Relaxed point defects in AgMg6GaS8 (Cm)

Each is one defect in a periodic cell, named by the atoms that it adds and removes. Nearby atoms may have rearranged, and its site needn't be the most stable one. Unless it was free, the lattice is the bulk crystal's, which may come from another functional.

Mg in place of one S atom (Ag3Ga3Mg19S23, charge -3, atomic moments summing to 0.4 μB), relaxed in r2SCAN:
48
Lattice="-6.8991 4.0001 6.4993 0.0247 -8.0002 6.5015 6.9485 4.0001 6.5037" pbc="T T T"
Mg 1.348 1.281 2.133
S -0.586 0.016 2.545
S 2.417 0.051 5.615
S -1.141 -2.048 5.697
S -1.324 2.153 5.653
Mg 0.026 -4.01 6.399
Ag 0.005 0.141 6.357
Mg 3.538 2.001 6.422
Mg -3.525 2.204 6.623
S -3.365 -2.046 8.806
S 0.135 3.927 8.798
S 0.113 -4.234 8.863
S 3.454 -1.866 8.869
S 3.443 1.865 8.923
S 0.177 -0.073 8.959
S -3.321 1.841 9.018
Mg 2.697 -4.186 9.51
Mg 2.387 4.015 9.643
Mg -1.071 -2.108 9.65
Mg -4.517 -0.112 9.72
Ga 2.326 -0.011 9.688
Mg -1.017 1.963 9.717
Mg -1.52 -5.916 9.769
Mg 5.801 1.859 9.813
Ga -3.392 4.335 9.908
Ga -4.48 -4.119 10.127
S 2.384 -4.056 11.983
S 5.751 -1.843 11.972
S 2.38 0.066 11.951
S -1.132 -2.072 12.064
S -1.088 2.075 12.137
S 2.402 4.133 12.106
S -1.111 5.959 12.08
S -4.548 0.045 12.157
Mg 3.485 -1.998 12.696
Mg 0.067 -4.002 12.846
Mg -3.396 2.076 12.845
Mg 3.516 2.063 12.886
Mg 0.072 4.041 12.877
Ag 6.718 -3.922 12.978
S -4.555 -3.613 13.12
Ag -0.004 -0.042 13.061
Mg -3.152 -1.639 13.382
S 3.354 -2.052 15.083
S 0.127 3.995 15.338
S 0.165 -0.042 15.551
Mg -1.117 -2.047 16.12
Mg -1.031 1.961 16.081

Mg in place of one Ag atom (Ag2Ga3Mg19S24, charge +1), loosely relaxed in r2SCAN:
48
Lattice="-6.8991 4.0001 6.4993 0.0247 -8.0002 6.5015 6.9485 4.0001 6.5037" pbc="T T T"
S 0.152 -0.002 2.382
Mg -1.107 -2.031 3.248
S 2.356 -0.006 5.461
S -1.176 -2.062 5.634
S -1.147 2.04 5.627
Mg 0.006 -3.982 6.431
Mg -3.391 1.987 6.392
Mg 3.46 1.959 6.392
Ag 0.009 -0.017 6.521
S 0.062 -4.001 8.877
S -3.464 -2.11 8.93
S 3.465 -1.898 8.923
S 3.454 1.897 8.907
S -3.459 2.094 8.904
S 0.055 3.997 8.9
S 0.179 -0.004 9.037
Mg -1.063 -5.961 9.745
Ga -4.572 -3.995 9.736
Mg 2.318 -3.989 9.735
Mg -4.595 -0.003 9.734
Ga -4.554 3.997 9.703
Mg 2.318 3.99 9.736
Mg -1.051 -2.032 9.773
Ga 2.349 -0.002 9.755
Mg -1.054 2.019 9.774
Mg -1.063 5.958 9.757
S 2.402 -0.007 12.02
S -4.565 -4.01 12.05
S 2.373 -4.006 12.174
S -1.129 -2.064 12.167
S 5.817 -2.024 12.204
S -4.566 -0.015 12.17
S -1.157 2.063 12.168
S 2.356 4.001 12.176
S -1.109 6.013 12.201
Mg 0.03 -4.015 12.939
Mg -3.376 -2.004 12.905
Mg 3.493 -1.981 12.911
Mg -3.425 2.02 12.89
Mg 3.513 1.975 12.899
Ag 0.03 0.007 13.028
Mg 0.032 3.979 12.95
S -3.433 -2.091 15.421
S 3.477 -1.895 15.433
S 0.085 4.004 15.403
S 0.194 0.002 15.578
Mg -1.051 2.041 16.257
Mg 0.081 -0.007 19.391

Ga in place of one S atom (Ag3Ga4Mg18S23, charge +1), relaxed in r2SCAN:
48
Lattice="-6.8991 4.0001 6.4993 0.0247 -8.0002 6.5015 6.9485 4.0001 6.5037" pbc="T T T"
S 0.084 -0.047 2.273
Mg -0.988 -1.987 3.309
Ga 2.272 -0.01 5.427
S -1.017 1.964 5.523
S -1.019 -1.972 5.713
Mg -3.33 2.012 6.245
Mg -3.35 -1.986 6.386
Mg 0.055 -3.999 6.453
Ag 0.059 0.059 6.694
Mg 3.615 2.185 6.768
S -3.399 2.081 8.72
S 0.108 -3.983 8.893
S -3.43 -2.088 8.901
S 0.059 3.989 8.869
S 3.482 -1.93 9.15
S 0.198 0.03 9.179
S 3.507 1.926 9.152
Ga -4.6 4.001 9.503
Mg -1.023 -6.017 9.594
Mg -4.554 0.058 9.598
Mg 2.337 -4.082 9.8
Mg -1.048 -2.049 9.779
Mg -1.124 2.072 9.759
Mg 2.286 4.044 9.782
Ga 2.367 0.007 9.886
S -4.538 -4.026 11.943
S -1.355 5.776 12.005
S 2.388 0.031 12.136
S -4.555 0.093 12.069
S 2.371 -4.068 12.236
S -1.128 -2.07 12.163
S 5.798 -1.935 12.231
S -1.273 2.14 12.158
S 2.353 4.003 12.2
Mg -3.436 -1.998 12.747
Ag -0.071 7.807 12.724
Mg 0.013 -4.031 12.925
Mg 3.51 -1.984 12.902
Mg 0.014 4.019 12.949
Ag -0.068 0.08 12.983
Mg -3.304 1.762 13.262
S -3.463 -2.026 15.226
S 3.482 -1.913 15.413
S 0.08 4.013 15.395
S 0.189 0.021 15.519
Mg -1.11 -2.025 16.1
Ga 2.382 0.008 16.186
Mg -0.969 2.041 16.352

Ga in place of one S atom (Ag3Ga4Mg18S23, charge +3), loosely relaxed in r2SCAN:
48
Lattice="-6.8991 4.0001 6.4993 0.0247 -8.0002 6.5015 6.9485 4.0001 6.5037" pbc="T T T"
S 0.045 -0.132 2.32
Ga 0.497 -0.092 4.91
S -0.992 1.953 5.293
S -0.929 -1.84 5.513
Mg -3.339 1.984 6.312
Mg 0.108 -3.912 6.384
Mg -3.286 -1.954 6.405
Mg 3.664 2.228 6.525
Ag -0.068 0.979 7.239
S 0.103 -3.933 8.82
S 0.052 3.847 8.821
S -3.428 -2.158 8.895
S 3.416 1.851 8.916
S -3.432 2.076 8.896
S 3.514 -1.955 9.073
Mg -1.09 -5.968 9.192
S 0.191 -0.069 9.287
Mg 5.794 1.808 9.598
Ga -4.629 3.931 9.595
Mg 2.315 -4.059 9.742
Mg -4.526 -0.053 9.707
Mg 2.291 3.971 9.749
Mg -1.059 5.855 9.666
Mg -1.123 -2.126 9.844
Ga 2.416 -0.045 9.841
Mg -1.109 2.032 9.937
S -4.507 -4.08 11.99
S 2.507 0.08 12.074
S -1.192 5.695 12.076
S 2.375 -4.015 12.159
S -1.166 -2.081 12.228
S -4.491 -0.013 12.152
S 2.442 3.986 12.175
S 5.816 -1.897 12.334
S -1.078 2.027 12.279
Mg 0.063 -3.985 12.876
Mg -3.45 -2.102 12.898
Mg 3.487 -1.961 12.891
Ag 0.139 -0.069 13.039
Mg 0.147 3.928 13.03
Mg -3.152 1.635 13.198
S -3.493 -2.172 15.438
S 3.42 -1.957 15.383
S 0.14 3.887 15.461
S 0.181 -0.067 15.574
Ga 2.368 -0.043 16.219
Mg -0.969 1.947 16.417
Ag -0.059 -0.159 19.145

Ga in place of one S atom (Ag3Ga4Mg18S23, charge -1), loosely relaxed in r2SCAN:
48
Lattice="-6.8991 4.0001 6.4993 0.0247 -8.0002 6.5015 6.9485 4.0001 6.5037" pbc="T T T"
S 0.07 0.016 2.301
Mg -1.007 -1.933 3.297
Ga 2.231 0 3.303
S -1.285 2.182 5.499
S -0.871 -1.751 5.713
Ga 2.291 -0.478 5.673
Mg -3.226 -1.923 6.336
Ag 6.646 3.829 6.273
Mg 0.102 -3.871 6.393
Mg -3.482 1.975 6.355
Mg 3.097 1.996 6.534
Ag 0.483 0.868 6.628
S -3.376 1.99 8.783
S 0.106 -3.963 8.853
S -3.422 -2.149 8.869
S 0.038 4.001 8.879
S 3.542 -1.956 9.041
S 3.512 1.935 9.035
S 0.215 0.01 9.087
Mg -1.036 -5.978 9.615
Mg -4.524 0.001 9.655
Mg 2.298 4.006 9.742
Mg -1.166 5.946 9.749
Mg 2.349 -4.037 9.758
Mg -1.037 -2.027 9.759
Ga 2.401 0.001 9.758
Mg -1.095 2.015 9.769
S -4.663 -4.093 11.977
S 2.527 0.094 12.027
S -1.151 -2.015 12.149
S -4.525 -0.242 12.081
S -1.514 5.757 12.129
S 2.329 -3.86 12.181
S 5.83 -1.839 12.201
S -1.063 1.977 12.171
S 2.295 3.972 12.17
Mg -0.004 -3.969 12.905
Mg -3.419 -2.209 12.874
Mg 3.559 -1.913 12.883
Ag 0.18 -0.051 13.034
Mg -3.243 1.59 13.041
Mg -0.066 4.001 12.959
S -3.449 -2.053 15.33
S 3.468 -1.914 15.391
S 0.104 4.042 15.413
S 0.177 -0.02 15.563
Ga 2.377 -0.023 16.223
Mg -0.975 2.056 16.319

Ga in place of one S atom (Ag3Ga4Mg18S23, charge -3), relaxed in r2SCAN:
48
Lattice="-6.8991 4.0001 6.4993 0.0247 -8.0002 6.5015 6.9485 4.0001 6.5037" pbc="T T T"
S 0.393 0.041 2.635
Mg -0.92 -1.868 3.313
Ga 2.59 -0.021 3.751
S -1.298 2.146 5.493
S -1.127 -2.036 5.708
Ga 2.046 -0.079 6.218
Mg 0.051 -4.001 6.43
Mg -3.492 2.009 6.42
Mg 3.371 2.216 6.619
Ag -0.476 0.189 6.741
Ag 6.909 3.881 6.653
S -3.44 -2.11 8.805
S 0.097 -4.041 8.878
Ga 2.596 -0.001 8.909
S -3.391 1.972 8.852
S 0.049 3.999 8.895
S 3.752 -2.472 8.973
S 3.85 2.611 8.968
S 0.033 -0.031 9.116
Mg -1.057 -6.082 9.597
Mg -4.556 -0.02 9.623
Ga -4.525 -3.965 9.684
Mg -1.064 -2.066 9.735
Mg 2.319 4.208 9.746
Mg 2.371 -4.224 9.771
Mg -1.101 1.984 9.769
S 2.48 0.068 11.658
S -4.576 -4.039 11.953
S -1.134 -2.041 12.145
S -4.582 -0.235 12.05
S -1.285 5.954 12.126
S 2.285 -3.852 12.172
S 5.828 -1.985 12.236
S -1.242 2.056 12.172
S 2.236 4.038 12.192
Mg 3.477 -1.81 12.719
Mg 3.468 1.952 12.705
Ag 0.246 0.067 12.831
Mg -0.01 -4.015 12.927
Mg -3.383 -2.14 12.909
Mg -0.122 4.016 12.961
Mg -3.483 1.706 13.053
S 3.497 -1.782 15.302
S -3.341 -2.157 15.35
S 0.054 4.008 15.424
S 0.279 -0.017 15.452
Mg -1.062 -1.978 16.217
Mg -0.955 1.94 16.326

Ga in place of one S atom (Ag3Ga4Mg18S23, charge +2, atomic moments summing to 0.6 μB), relaxed in r2SCAN:
48
Lattice="-6.8991 4.0001 6.4993 0.0247 -8.0002 6.5015 6.9485 4.0001 6.5037" pbc="T T T"
S 0.069 0.01 2.256
Mg -1.018 -1.998 3.145
Ga 2.22 0.115 3.055
S -1.098 -2.087 5.547
Ga 1.308 0.755 5.46
S -0.865 1.898 5.497
Mg 0.039 -4.044 6.413
Mg -3.264 1.992 6.363
Mg 3.646 2.162 6.6
Ag -0.228 -0.536 7.061
S 0.09 -3.939 8.857
S -3.404 -2.083 8.914
S -3.442 2.192 8.888
S 0.111 3.999 8.872
S 3.493 -1.879 8.998
S 3.495 1.923 9.009
S 0.176 0.07 9.288
Mg -1.069 -5.949 9.533
Ga -4.541 -3.984 9.706
Mg 2.343 -3.994 9.703
Mg -4.539 0.047 9.656
Ga 2.412 0.023 9.824
Mg -1.109 2.156 9.819
Mg 2.342 4.036 9.786
Mg -1.06 -2.05 9.855
S -4.446 -4.09 11.969
S -1.222 5.759 12.038
S 2.374 -4.067 12.14
S -4.55 0.012 12.109
S 2.427 -0.006 12.068
S -1.14 -2.099 12.226
S 5.801 -1.982 12.189
S -1.127 2.09 12.197
S 2.464 4.006 12.213
Mg -3.44 -2.053 12.82
Mg 0.066 -4.006 12.948
Mg 3.528 -2 12.889
Mg 3.574 1.959 12.911
Ag 0.028 -0.01 13.007
Mg 0.121 3.992 12.961
Mg -3.215 1.696 13.114
S -3.433 -2.027 15.316
S 3.477 -1.903 15.393
S 0.131 4.006 15.389
S 0.228 0.025 15.532
Mg -1.033 -2.017 16.141
Mg -0.966 2.045 16.302
Ag 0.028 -0.17 19.204

Ga in place of one S atom (Ag3Ga4Mg18S23, charge -2, atomic moments summing to 0.4 μB), relaxed in r2SCAN:
48
Lattice="-6.8991 4.0001 6.4993 0.0247 -8.0002 6.5015 6.9485 4.0001 6.5037" pbc="T T T"
S 0.367 0.056 2.59
Mg -0.893 -1.868 3.333
Ga 2.566 0.049 3.625
S -1.255 2.097 5.526
S -1.139 -2.096 5.71
Ga 2.003 -0.159 6.163
Mg 0.026 -4.056 6.444
Mg -3.471 2.029 6.424
Ag 6.914 3.869 6.611
Ag -0.478 0.091 6.736
Mg 3.524 2.197 6.722
S -3.454 -2.091 8.801
S 0.081 -4.036 8.887
S -3.41 2.035 8.878
S 0.054 4.007 8.887
S 3.66 -2.33 9.002
Ga 2.564 0.087 8.994
S 0.038 -0.007 9.116
S 3.834 2.579 9.062
Mg -1.077 -6.066 9.615
Mg -4.562 0.001 9.616
Mg -1.078 -2.054 9.719
Mg 2.349 -4.18 9.765
Mg -1.102 2.015 9.764
Mg 2.309 4.235 9.77
S 2.48 0.031 11.646
S -4.57 -4.037 11.934
S -1.138 -2.05 12.13
S -4.588 -0.168 12.059
S -1.26 5.919 12.109
S 2.31 -3.991 12.194
S 5.806 -2.022 12.22
S -1.203 2.065 12.17
S 2.273 4.041 12.212
Mg 3.453 -1.875 12.712
Mg 3.458 1.929 12.707
Ag 0.249 0.035 12.823
Mg -0.014 -4.014 12.922
Mg -3.4 -2.121 12.867
Mg -0.068 4.015 12.974
Mg -3.353 1.638 13.096
S -3.343 -2.085 15.319
S 3.481 -1.778 15.293
S 0.247 0.002 15.432
S 0.051 4.018 15.428
Mg -1.057 -1.978 16.195
Ga 2.4 0.052 16.166
Mg -0.978 1.963 16.315

Ga in place of one S atom (Ag3Ga4Mg18S23, charge -4, atomic moments summing to 0.5 μB), relaxed in r2SCAN:
48
Lattice="-6.8991 4.0001 6.4993 0.0247 -8.0002 6.5015 6.9485 4.0001 6.5037" pbc="T T T"
Ag -0.033 -0.039 0.114
S 0.341 0.058 2.578
Mg -0.932 -1.856 3.322
Ga 2.471 0 3.798
S -1.332 2.15 5.47
S -1.17 -2.041 5.701
Ga 2.162 -0.049 6.201
Mg 0.069 -3.948 6.433
Mg -3.5 2.002 6.423
Mg 0.011 3.907 6.417
Mg 3.494 2.156 6.531
Ag -0.339 0.209 6.658
S -3.466 -2.112 8.847
S -3.442 1.998 8.845
S 0.09 -4.042 8.885
S 3.775 -2.499 8.935
Ga 2.479 0.028 8.925
S 3.896 2.647 8.882
S 0.052 3.971 8.883
S -0.172 -0.053 9.121
Mg -1.084 -6.083 9.588
Mg -4.552 0 9.646
Ga -4.544 -3.97 9.7
Mg 2.326 4.153 9.736
Mg 2.384 -4.219 9.752
Mg -1.111 -2.099 9.785
Mg -1.166 1.99 9.771
S 2.446 0.048 11.802
S -4.564 -4.028 11.965
S -4.549 -0.198 12.073
S -1.151 5.989 12.069
S 2.329 -3.884 12.159
S -1.121 -2.106 12.193
S 5.831 -1.926 12.225
S -1.154 2.037 12.171
S 2.259 4.018 12.184
Mg 3.481 -1.831 12.756
Mg 3.457 1.928 12.77
Mg -3.381 -2.129 12.924
Ag 0.201 -0.003 12.889
Mg -3.403 1.786 13.026
Mg -0.099 4.024 12.952
S 3.466 -1.796 15.325
S -3.357 -2.174 15.352
S 0.062 4.021 15.423
S 0.263 -0.008 15.484
Mg -1.065 -1.995 16.166
Mg -0.975 1.962 16.32

Ga in place of one Ag atom (Ag2Ga4Mg18S24, charge +2), loosely relaxed in r2SCAN:
48
Lattice="-6.8991 4.0001 6.4993 0.0247 -8.0002 6.5015 6.9485 4.0001 6.5037" pbc="T T T"
S 0.155 0.001 2.263
S 2.352 0.021 5.422
S -1.172 -2.097 5.616
S -1.162 2.034 5.608
Mg 0.047 -3.975 6.448
Mg -3.396 1.968 6.399
Mg 3.445 1.978 6.404
Ag -0.003 -0.033 6.502
S 0.062 -4 8.877
S 3.47 -1.899 8.926
S 3.445 1.889 8.901
S -3.445 2.085 8.894
S 0.052 4 8.909
S -3.475 -2.121 8.955
S 0.18 -0.008 9.026
Mg -1.089 -5.932 9.731
Mg 2.313 -3.976 9.74
Mg -4.586 -0.001 9.744
Mg 5.814 1.949 9.736
Ga -4.498 3.994 9.666
Mg 2.311 3.976 9.744
Mg -1.043 5.974 9.729
Mg -1.05 -2.03 9.781
Ga 2.344 -0.016 9.755
Mg -1.038 2.014 9.781
S 2.428 -0.03 12.023
S -4.692 -4.007 12.101
S 2.372 -4.005 12.176
S -1.151 -2.082 12.173
S -4.552 -0.007 12.174
S -1.159 2.122 12.174
S 2.372 3.988 12.182
S -1.03 6.117 12.246
S 5.883 -2.13 12.25
Mg 0.024 -4.026 12.945
Mg -3.385 -1.984 12.929
Mg 3.476 -2.005 12.948
Mg -3.431 2.042 12.889
Mg 3.521 1.959 12.914
Ag 0.015 0.021 12.959
Mg 0.082 3.979 12.99
S -3.418 -2.077 15.433
S 0.089 3.999 15.43
S 3.453 -1.886 15.46
S 0.174 0.009 15.537
Ga 2.329 0.017 16.218
Mg -1.055 2.025 16.23
Ga 0.08 -0.003 19.415

Ga in place of one Ag atom (Ag2Ga4Mg18S24, charge +1, atomic moments summing to 0.7 μB), relaxed in r2SCAN:
48
Lattice="-6.8991 4.0001 6.4993 0.0247 -8.0002 6.5015 6.9485 4.0001 6.5037" pbc="T T T"
S 0.134 -0.004 2.384
S 2.35 0.021 5.444
S -1.147 -2.095 5.601
S -1.21 2.042 5.643
Mg -3.455 1.978 6.429
Mg 3.43 1.989 6.402
Mg 0.025 -3.995 6.451
Ag -0.018 -0.017 6.511
Ga -6.877 4.003 6.507
S -3.378 -1.893 8.84
S 0.026 -4.007 8.882
S 3.474 -1.918 8.931
S 3.448 1.858 8.893
S -3.447 2.106 8.927
S 0.028 4.006 8.903
S 0.211 0.005 9.035
Ga -4.475 -3.981 9.686
Mg 2.287 -3.983 9.715
Mg -1.077 -1.992 9.739
Mg -4.576 0.026 9.746
Mg 5.809 1.933 9.73
Ga -4.497 4.012 9.681
Mg 2.314 3.952 9.689
Mg -1.129 -5.956 9.755
Ga 2.367 -0.027 9.768
Mg -1.043 2.014 9.775
S 2.456 -0.03 12.033
S 2.32 -4.025 12.143
S -1.19 -2.074 12.14
S 2.343 4.002 12.126
S 5.888 -2.141 12.226
S -4.565 0 12.19
S -1.161 2.117 12.169
S -4.716 -4.002 12.258
S -1.05 6.126 12.28
Mg -0.019 -4.005 12.939
Mg 3.493 -2.055 12.909
Mg -3.431 2.039 12.895
Mg 3.54 2.014 12.885
Mg -3.414 -1.998 12.953
Ag 0.01 0.001 12.962
Mg 0.076 3.982 12.983
S 3.551 -2.106 15.342
S 0.089 3.987 15.425
S -3.407 -2.058 15.462
S 0.188 -0.008 15.515
Mg -0.993 -1.986 16.248
Mg -1.019 1.971 16.201

Ga in place of one Mg atom (Ag3Ga4Mg17S24, charge -1), relaxed in r2SCAN:
48
Lattice="-6.8991 4.0001 6.4993 0.0247 -8.0002 6.5015 6.9485 4.0001 6.5037" pbc="T T T"
S 0.131 0.002 2.542
S 2.319 -0.049 5.483
S -1.237 -2.074 5.641
S -1.182 2.073 5.653
Mg 3.481 1.904 6.342
Mg -0.043 -3.995 6.444
Mg -3.458 2.033 6.376
Ag -0.056 -0.018 6.501
Mg 0.037 3.969 6.518
Ag 6.919 3.985 6.524
S 3.488 1.5 8.756
S 0.082 -4 8.905
S 3.457 -2.09 8.919
S -3.453 -1.904 8.944
S -3.399 2.147 8.903
S 0.134 -0.067 9.033
S 0.303 3.99 8.96
Mg -1.13 -5.952 9.744
Ga -4.571 -3.805 9.728
Ga 2.329 -0.175 9.689
Mg -4.614 0.119 9.719
Mg 5.744 1.978 9.741
Ga -4.576 3.985 9.72
Ga 2.878 4.008 9.724
Mg -0.938 5.94 9.726
Mg 2.328 -4.105 9.769
Mg -1.088 -2.058 9.813
Mg 5.836 -1.949 9.765
Mg -0.952 2.062 9.762
S -4.542 -3.961 12.001
S 2.36 -0.02 11.955
S -1.153 5.948 12.11
S 2.379 -4.025 12.197
S -1.139 -2.093 12.219
S 5.773 -1.952 12.152
S -4.598 0.004 12.165
S -1.171 2.06 12.153
S 2.308 4.009 12.294
Mg -3.422 -2.007 12.904
Mg 3.499 -1.945 12.873
Mg -3.427 2.004 12.907
Mg 3.454 1.971 12.918
Ag 0.024 0.008 13.009
Mg -0.017 4.013 12.958
S 3.57 -1.449 15.278
S -3.395 -2.134 15.424
S 0.066 4.031 15.417
S 0.198 0.065 15.537

Ga in place of one Mg atom (Ag6Ga7Mg35S48, charge +1), relaxed in r2SCAN:
96
Lattice="-0.0494 0 -13.003 13.8476 0 0.0044 6.9238 -12.0003 0.0022" pbc="T T T"
Ag 13.772 -8.015 -12.978
Ag 6.849 -3.985 -12.984
Ag 13.781 -0.002 -12.976
S 13.836 -11.999 -10.617
S 10.34 -10.097 -10.576
S 17.228 -9.915 -10.581
S 6.916 -8.004 -10.605
S 17.229 -6.109 -10.593
S 10.303 -5.889 -10.595
S 13.84 -3.994 -10.606
S 10.303 -2.082 -10.584
S 3.415 -1.903 -10.581
S 7.052 -11.999 -10.454
S 13.943 -8.007 -10.446
S 7.018 -3.989 -10.449
Mg 16.089 -11.999 -9.787
Mg 12.728 -10.037 -9.75
Mg 9.181 -7.996 -9.779
Ga 16.129 -8.003 -9.759
Ga 9.204 -3.995 -9.761
Mg 16.105 -4.004 -9.779
Mg 5.804 -1.961 -9.755
Ga 2.299 0 -9.759
Mg 5.792 -9.974 -9.74
Mg 5.782 -6.036 -9.747
Mg 12.705 -5.96 -9.749
Mg 12.714 -2.024 -9.741
S 9.268 -11.999 -7.487
S 16.165 -7.987 -7.492
S 9.237 -4.012 -7.495
S 15.995 -11.998 -7.283
S 12.716 -10.13 -7.287
S 19.515 -9.965 -7.339
S 9.242 -8.025 -7.334
S 5.713 -6.047 -7.349
S 12.633 -5.949 -7.35
S 2.317 -3.972 -7.337
S 12.59 -2.033 -7.345
S 5.792 -1.864 -7.291
Ga 13.777 -11.997 -6.57
Mg 10.366 -10.043 -6.579
Mg 17.262 -9.945 -6.581
Mg 6.873 -8.018 -6.578
Mg 3.447 -6.014 -6.606
Mg 10.369 -5.984 -6.603
Mg 13.795 -3.979 -6.579
Mg 10.336 -2.055 -6.588
Mg 3.442 -1.955 -6.584
Ag 13.823 -7.963 -6.477
Ag 6.891 -4.022 -6.472
Ag 13.816 0 -6.48
S 6.926 0 -4.246
S 10.339 -10.098 -4.083
S 17.254 -9.9 -4.08
S 6.937 -8.003 -4.121
S 17.261 -6.102 -4.081
S 10.336 -5.896 -4.083
S 13.861 -3.994 -4.122
S 10.329 -2.097 -4.085
S 3.416 -1.9 -4.088
S 7.063 -11.998 -3.96
S 13.976 -7.996 -3.961
S 7.052 -4 -3.961
Mg 12.724 -10.003 -3.262
Mg 9.194 -7.991 -3.264
Mg 16.118 -4.006 -3.264
Mg 5.798 -1.994 -3.262
Mg 9.219 0 -3.297
Mg 5.821 -9.97 -3.229
Ga 16.152 -7.992 -3.242
Mg 5.813 -6.039 -3.229
Mg 12.738 -5.958 -3.229
Ga 9.229 -4.004 -3.244
Mg 12.744 -2.028 -3.231
Ga 2.303 0 -3.241
S 16.185 -7.997 -0.983
S 9.263 -4.002 -0.986
S 2.348 0.001 -0.982
S 16.144 -11.999 -0.864
S 12.667 -10.069 -0.88
S 5.744 -1.929 -0.879
S 19.575 -9.949 -0.835
S 9.239 -8.007 -0.826
S 5.739 -6.05 -0.838
S 12.663 -5.952 -0.837
S 2.315 -3.992 -0.831
S 12.649 -2.052 -0.841
Mg 13.825 -11.998 -0.076
Mg 10.406 -10.023 -0.117
Mg 17.309 -9.978 -0.119
Mg 6.897 -8.003 -0.066
Mg 10.395 -5.98 -0.118
Mg 17.318 -6.019 -0.116
Mg 13.82 -3.996 -0.067
Mg 3.482 -1.976 -0.12
Mg 10.384 -2.02 -0.121

Mg in place of one Ga atom (Ag6Ga5Mg37S48, charge -1), relaxed in r2SCAN:
96
Lattice="-0.0494 0 -13.003 13.8476 0 0.0044 6.9238 -12.0003 0.0022" pbc="T T T"
Ag 20.712 -11.999 -12.975
Ag 13.791 -7.997 -12.981
Ag 6.867 -4.002 -12.979
S 10.385 -9.964 -10.638
S 17.21 -9.895 -10.592
S 6.914 -8.002 -10.609
S 17.241 -6.114 -10.589
S 10.317 -5.883 -10.589
S 13.836 -3.991 -10.603
S 10.288 -2.1 -10.59
S 3.463 -2.032 -10.636
S 6.902 0 -10.606
S 20.71 -11.999 -10.473
S 13.954 -7.981 -10.46
S 7.033 -4.013 -10.458
Mg 9.196 -11.999 -9.799
Mg 16.09 -11.999 -9.778
Mg 12.689 -10.006 -9.753
Mg 9.2 -8.003 -9.784
Ga 16.123 -7.998 -9.767
Mg 2.276 -3.995 -9.789
Ga 9.202 -3.999 -9.765
Mg 5.767 -9.989 -9.748
Mg 5.791 -6.037 -9.741
Mg 12.714 -5.958 -9.737
Mg 5.766 -1.991 -9.746
Mg 12.69 -2.005 -9.734
S 16.169 -7.995 -7.5
S 9.246 -4.002 -7.497
S 2.329 0 -7.398
S 16.135 -11.998 -7.335
S 12.637 -10.043 -7.347
S 19.537 -9.939 -7.338
S 9.224 -7.996 -7.329
S 5.71 -6.057 -7.347
S 12.635 -5.941 -7.342
S 2.299 -4.001 -7.333
S 12.616 -2.054 -7.33
S 5.714 -1.958 -7.34
Mg 13.786 -11.998 -6.593
Mg 10.36 -10.056 -6.607
Mg 17.284 -9.972 -6.616
Mg 6.883 -8.009 -6.593
Mg 10.37 -5.976 -6.619
Mg 17.292 -6.02 -6.62
Mg 13.807 -3.988 -6.586
Mg 10.36 -2.024 -6.615
Mg 3.435 -1.944 -6.605
Ag 6.893 -11.989 -6.486
Ag 13.809 -7.999 -6.484
Ag 6.887 -4.005 -6.481
S 13.868 -11.996 -4.131
S 10.347 -10.091 -4.069
S 17.262 -9.903 -4.088
S 6.944 -7.995 -4.13
S 17.268 -6.099 -4.091
S 10.345 -5.896 -4.09
S 13.867 -4.001 -4.124
S 10.337 -2.093 -4.088
S 3.422 -1.905 -4.067
S 13.985 -7.993 -3.956
S 7.062 -4.003 -3.955
S 7.064 -11.997 -3.938
Mg 16.122 -11.998 -3.268
Mg 9.205 -8 -3.281
Ga 16.162 -7.999 -3.256
Ga 9.239 -3.997 -3.253
Mg 16.128 -3.997 -3.276
Mg 5.819 -1.964 -3.25
Ga 9.243 -11.998 -3.225
Mg 5.826 -9.967 -3.249
Mg 12.742 -10.031 -3.246
Mg 5.821 -6.035 -3.237
Mg 12.745 -5.962 -3.231
Mg 12.749 -2.028 -3.248
S 16.203 -7.999 -0.994
S 9.279 -3.997 -0.991
S 2.377 0 -0.962
S 12.683 -10.054 -0.862
S 5.73 -9.935 -0.865
S 9.232 -7.982 -0.85
S 12.654 -2.061 -0.864
S 5.76 -1.947 -0.866
S 16.167 -11.999 -0.829
S 5.734 -6.055 -0.845
S 12.659 -5.942 -0.84
S 16.155 -4.013 -0.846
Mg 10.421 -9.989 -0.094
Mg 17.325 -9.975 -0.107
Mg 6.901 -8.004 -0.061
Mg 10.395 -5.978 -0.104
Mg 17.318 -6.019 -0.105
Mg 13.824 -3.989 -0.055
Mg 3.5 -2.008 -0.092
Mg 10.403 -2.02 -0.105
Mg 6.899 -0.001 -0.058
